Relaxed structures: R-3m CsICl2(01-12) on F-43m AlAs(110)

2 cells of CsICl2(01-12) on 3 of AlAs(110), with [01-1-1] along [001]; the film is strained by +4.1% and −3.6% in the plane and +0.2% along its normal. The learned potential PET-MAD placed the film on the substrate, for up to three pairs of terminations. DFT then relaxed up to 6 Å on each side of the interface, with the rest of the substrate held and the rest of the film rigid, and the same atoms of each slab alone.

The interface (27 Al, 27 As, 20 Cl, 10 Cs and 10 I atoms), relaxed in r2SCAN+rVV10:
94
Lattice="0 5.6672 0 -12.0219 0 0 0 0 51.84" pbc="T T F"
As -10.022 4.08 6.713
As -6.015 4.08 6.713
As -2.008 4.08 6.713
Al -8.018 5.238 7.393
Al -4.011 5.238 7.393
Al -0.003 5.238 7.393
Al -10.018 2.849 8.835
Al -6.01 2.849 8.835
Al -2.003 2.849 8.835
As -8.015 1.425 8.948
As -4.008 1.425 8.948
As -0.001 1.425 8.948
As -10.017 4.222 10.912
As -6.01 4.222 10.912
As -2.003 4.222 10.912
Al -12.02 5.653 10.951
Al -8.013 5.653 10.951
Al -4.006 5.653 10.951
As -8.015 1.417 12.934
As -4.007 1.417 12.934
As 0 1.417 12.934
Al -10.018 2.834 12.934
Al -6.011 2.834 12.934
Al -2.004 2.834 12.934
Al -8.015 0 14.938
Al -4.007 0 14.938
Al 0 0 14.938
As -10.018 4.25 14.938
As -6.011 4.25 14.938
As -2.004 4.25 14.938
As -8.015 1.417 16.942
As -4.007 1.417 16.942
As 0 1.417 16.942
Al -10.018 2.834 16.942
Al -6.011 2.834 16.942
Al -2.004 2.834 16.942
As -10.001 4.274 18.913
Al -0.03 5.644 18.904
Al -7.968 0.008 18.977
Al -4.022 0.01 18.951
As -6.005 4.215 18.975
As -2.03 4.24 18.955
As -0.046 1.5 20.849
Al -9.965 2.752 20.827
As -4.015 1.397 20.97
Al -2.077 2.903 21.032
As -7.977 1.364 21.058
Al -5.988 2.876 21.067
Al -0.244 5.392 22.418
As -10.045 4.396 22.653
Al -4.016 5.478 22.858
Al -7.815 5.517 23.052
As -5.938 4.029 23.19
As -2.021 4.073 23.203
Cl -10.383 2.92 24.28
Cl -3.913 1.3 24.607
I -8.248 0.445 25.526
I -3.456 5.415 26.725
Cs -0.079 3.089 27.29
Cs -6.452 3.155 27.272
Cl -3.209 3.913 28.698
Cl -9.303 3.606 28.761
Cl -6.249 0.306 29.437
Cl -0.313 0.294 29.404
Cs -9.293 1.195 31.114
Cs -3.283 1.195 31.114
I -6.287 4.027 31.114
I -0.277 4.027 31.114
Cl -6.298 2.072 32.764
Cl -0.288 2.072 32.764
Cl -9.284 4.041 33.517
Cl -3.272 4.041 33.517
I -9.293 2.079 35.172
I -3.282 2.079 35.172
Cs -6.288 4.914 35.172
Cs -0.277 4.914 35.172
Cl -9.304 0.124 36.823
Cl -3.293 0.124 36.823
Cl -6.278 2.093 37.576
Cl -0.267 2.093 37.576
I -6.287 0.131 39.231
I -0.277 0.131 39.231
Cs -9.293 2.966 39.231
Cs -3.283 2.966 39.231
Cl -6.29 3.854 40.907
Cl -0.279 3.854 40.907
Cl -9.296 0.161 41.704
Cl -3.285 0.161 41.704
Cs -6.292 1.063 43.239
Cs -0.281 1.063 43.239
I -9.305 3.887 43.441
I -3.293 3.887 43.441
Cl -9.295 1.965 45.075
Cl -3.284 1.965 45.075

The strained slab of R-3m CsICl2(01-12) alone (20 Cl, 10 Cs and 10 I atoms), relaxed in r2SCAN+rVV10:
40
Lattice="0 5.6672 0 -12.0219 0 0 0 0 33.6" pbc="T T F"
Cl -9.301 2.19 6.944
Cl -3.284 2.19 6.944
I -9.301 0.272 8.565
I -3.285 0.272 8.566
Cs -6.293 3.097 8.761
Cs -0.281 3.099 8.762
Cl -9.297 3.989 10.313
Cl -3.287 3.988 10.313
Cl -6.292 0.316 11.074
Cl -0.28 0.316 11.075
Cs -9.3 1.207 12.744
Cs -3.289 1.207 12.744
I -6.294 4.04 12.744
I -0.283 4.04 12.744
Cl -6.305 2.085 14.394
Cl -0.294 2.085 14.394
Cl -9.29 4.054 15.147
Cl -3.279 4.054 15.147
I -9.3 2.092 16.803
I -3.289 2.092 16.803
Cs -6.295 4.926 16.803
Cs -0.284 4.926 16.803
Cl -9.311 0.136 18.453
Cl -3.3 0.136 18.453
Cl -6.285 2.106 19.206
Cl -0.274 2.106 19.206
I -6.294 0.143 20.862
I -0.283 0.143 20.862
Cs -9.3 2.978 20.862
Cs -3.289 2.978 20.862
Cl -6.296 3.867 22.537
Cl -0.285 3.867 22.537
Cl -9.303 0.173 23.334
Cl -3.292 0.173 23.334
Cs -6.298 1.076 24.869
Cs -0.288 1.076 24.869
I -9.311 3.9 25.071
I -3.3 3.9 25.071
Cl -9.302 1.978 26.706
Cl -3.291 1.978 26.706
